Relaxed structures: I41/amd Sn(110) on Fm-3m HfC(100)

4 cells of Sn(110) on 5 of HfC(100), with [001] along [011]; the film is strained by +2.8% and −0.8% in the plane and −0.4% along its normal. The learned potential PET-MAD placed the film on the substrate, for up to three pairs of terminations. DFT then relaxed up to 6 Å on each side of the interface, with the rest of the substrate held and the rest of the film rigid, and the same atoms of each slab alone.

The interface (C25Hf25Sn24), relaxed in r2SCAN+rVV10:
74
Lattice="3.2753 0 0 0 16.3767 0 0 0 35.84" pbc="T T F"
C 1.636 1.635 6.949
C 1.636 4.91 6.949
C 1.636 8.185 6.949
C 1.636 11.461 6.949
C 1.636 14.736 6.949
Hf 3.275 0 7.03
Hf 3.275 3.275 7.03
Hf 3.275 6.551 7.03
Hf 3.275 9.826 7.03
Hf 3.275 13.101 7.03
C 3.273 3.273 9.233
C 3.273 6.548 9.233
C 3.273 9.824 9.233
C 3.273 13.099 9.233
C 3.273 16.375 9.233
Hf 1.638 1.639 9.288
Hf 1.638 4.914 9.288
Hf 1.638 8.189 9.288
Hf 1.638 11.465 9.288
Hf 1.638 14.74 9.288
Hf 0 0 11.565
C 1.638 1.638 11.565
Hf 0 3.275 11.565
C 1.638 4.913 11.565
Hf 0 6.551 11.565
C 1.638 8.188 11.565
Hf 0 9.826 11.565
C 1.638 11.464 11.565
Hf 0 13.101 11.565
C 1.638 14.739 11.565
Hf 1.636 1.638 13.837
C 3.272 0.002 13.895
C 3.273 3.274 13.893
Hf 1.636 4.903 13.852
C 3.273 6.552 13.903
Hf 1.637 8.183 13.865
C 0 9.826 13.936
Hf 1.637 11.47 13.864
C 3.273 13.102 13.903
Hf 1.635 14.752 13.853
Hf 3.271 0.046 16.108
Hf 3.272 3.23 16.103
Hf 3.271 6.521 16.109
Hf 0.001 9.828 16.141
Hf 3.27 13.134 16.107
C 1.63 1.639 16.174
C 1.629 4.895 16.15
C 1.636 8.189 16.202
C 1.637 11.466 16.194
C 1.628 14.761 16.152
Sn 1.665 4.757 18.456
Sn 1.655 7.89 18.501
Sn 1.664 11.74 18.488
Sn 1.641 14.877 18.463
Sn 1.887 1.637 20.791
Sn 1.715 9.794 21.005
Sn 0.175 13.819 21.241
Sn 0.235 5.686 21.255
Sn 1.754 3.708 22.924
Sn 3.23 16.222 22.868
Sn 3.218 7.98 22.991
Sn 1.684 11.957 23.037
Sn 0.535 1.836 25.037
Sn 2.172 5.93 25.037
Sn 0.535 10.024 25.037
Sn 2.172 14.119 25.037
Sn 2.988 3.884 27.143
Sn 1.35 7.979 27.143
Sn 2.988 12.073 27.143
Sn 1.35 16.167 27.143
Sn 2.202 1.821 29.135
Sn 0.564 5.915 29.135
Sn 2.202 10.009 29.135
Sn 0.564 14.104 29.135

The strained slab of I41/amd Sn(110) alone (Sn24), relaxed in r2SCAN+rVV10:
24
Lattice="3.2753 0 0 0 16.3767 0 0 0 24" pbc="T T F"
Sn 0.509 0.359 6.932
Sn 2.143 4.454 6.931
Sn 0.505 8.55 6.932
Sn 2.138 12.643 6.932
Sn 2.078 2.195 8.837
Sn 0.437 6.288 8.835
Sn 2.075 10.384 8.837
Sn 0.431 14.477 8.837
Sn 2.304 0.031 10.941
Sn 0.667 4.125 10.94
Sn 2.303 8.219 10.94
Sn 0.666 12.313 10.941
Sn 0.385 1.907 12.987
Sn 2.023 6.001 12.987
Sn 0.385 10.095 12.987
Sn 2.023 14.189 12.987
Sn 2.839 3.955 15.092
Sn 1.201 8.049 15.092
Sn 2.839 12.143 15.092
Sn 1.201 16.238 15.092
Sn 2.053 1.892 17.084
Sn 0.415 5.986 17.084
Sn 2.053 10.08 17.084
Sn 0.415 14.174 17.084
